Relaxed structures from a DFT study of an adlayer of BH on Pt(111)

They can include metastable forms and reference structures, such as a clean host or a free molecule. Learned potentials proposed many of the starting structures, and made any amorphous part.

A slab (B29H29Pt76), relaxed in rev-vdW-DF2 with the first 38 atoms held:
134
Lattice="12.1874 0 0 -6.0937 10.5546 0 0 0 25" pbc="T T F"
Pt 0 0 6
Pt 4.811 0.555 6
Pt 9.622 1.111 6
Pt 2.245 1.667 6
Pt 7.056 2.222 6
Pt -0.321 2.777 6
Pt 4.49 3.333 6
Pt 9.301 3.889 6
Pt 1.924 4.444 6
Pt 6.735 5 6
Pt -0.641 5.555 6
Pt 4.169 6.111 6
Pt -3.207 6.666 6
Pt 1.604 7.222 6
Pt 6.414 7.777 6
Pt -0.962 8.333 6
Pt 3.849 8.888 6
Pt -3.528 9.444 6
Pt 1.283 9.999 6
Pt 3.207 0.37 8.283
Pt 8.018 0.926 8.283
Pt 0.641 1.481 8.283
Pt 5.452 2.037 8.283
Pt 10.263 2.592 8.283
Pt 2.886 3.148 8.283
Pt 7.697 3.703 8.283
Pt 0.321 4.259 8.283
Pt 5.132 4.814 8.283
Pt -2.245 5.37 8.283
Pt 2.566 5.925 8.283
Pt 7.377 6.481 8.283
Pt 0 7.036 8.283
Pt 4.811 7.592 8.283
Pt -2.566 8.147 8.283
Pt 2.245 8.703 8.283
Pt -5.132 9.258 8.283
Pt -0.321 9.814 8.283
Pt 4.49 10.369 8.283
Pt 6.439 0.735 10.515
Pt 8.704 2.454 10.528
Pt 6.048 3.528 10.547
Pt 5.743 6.251 10.515
Pt 5.466 9.117 10.503
Pt 2.854 10.234 10.522
Pt 1.574 0.276 10.55
Pt 3.812 1.9 10.596
Pt -1.266 4.096 10.611
Pt 8.384 5.231 10.581
Pt 0.954 5.733 10.56
Pt 3.174 7.335 10.624
Pt -4.159 8.004 10.604
Pt -1.84 9.608 10.557
Pt 11.247 1.338 10.673
Pt 1.23 2.996 10.665
Pt 3.532 4.615 10.744
Pt -1.608 6.873 10.654
Pt 0.657 8.469 10.728
Pt 3.831 9.002 12.636
Pt 4.861 0.56 12.72
Pt 7.144 2.291 12.743
Pt -3.48 9.755 12.708
Pt 6.793 5.094 12.803
Pt 6.154 7.735 12.769
Pt 9.707 1.147 12.923
Pt 9.565 4.06 12.93
Pt 1.763 4.471 12.901
Pt 0.005 6.723 12.87
Pt 2.033 1.895 13.147
Pt 1.197 9.679 13.123
Pt -3.352 7.171 13.216
Pt -6.017 10.532 13.241
Pt 3.154 6.633 13.362
B -1.785 5.856 13.604
Pt 4.494 4.017 13.843
B 5.177 6.183 13.783
B 3.812 1.813 14.05
B 5.555 2.137 13.963
B 7.896 0.921 14.113
B 7.728 3.679 14.162
B 8.396 5.398 14.237
B 3.023 10.019 14.199
B 10.027 2.67 14.334
Pt -1.343 8.82 14.266
B 11.277 1.343 14.357
Pt -0.168 3.427 14.492
B -4.495 9.675 14.527
B 6.178 8.798 14.597
B -0.47 5.675 14.668
H -1.711 5.795 14.959
B -4.403 8.004 15.049
B 0.51 9.353 15.019
B 1.557 2.429 15.149
B 3.166 5.424 15.142
H 5.44 6.506 15.079
B 1.809 4.278 15.22
H 7.846 1.159 15.295
H 5.847 1.869 15.301
H 7.58 3.43 15.326
H 3.337 9.899 15.347
H 3.794 1.484 15.375
B 4.692 2.458 15.435
B 5.122 5.296 15.403
H 8.449 5.437 15.435
B 2.634 7.085 15.41
H 5.38 8.756 15.489
H -3.895 10.38 15.474
H 10.995 0.919 15.632
H 9.504 2.46 15.573
Pt 0.518 7.367 15.607
H 7.123 7.23 15.68
B -2.723 7.995 15.713
B 10.792 2.222 15.843
H 2.362 3.272 15.825
H 1.483 1.63 16.045
B 0.309 5.053 16.049
H 3.362 7.855 15.962
H 0.715 10.234 16.004
H 4.099 5.584 16.13
H 5.935 4.935 16.202
B -3.711 9.268 16.213
B 1.916 5.673 16.341
H -2.573 6.957 16.288
B -1.868 9.328 16.413
H 4.618 2.866 16.555
H -1.859 10.527 16.568
B 0.989 9.156 16.759
H -1.262 2.401 17.013
H -0.237 4.736 17.066
H 2.076 9.324 17.222
H -4.406 9.385 17.184
B -0.664 8.495 17.287
H 2.284 5.56 17.479
H 0.192 9.452 17.728
H -0.746 7.749 18.223
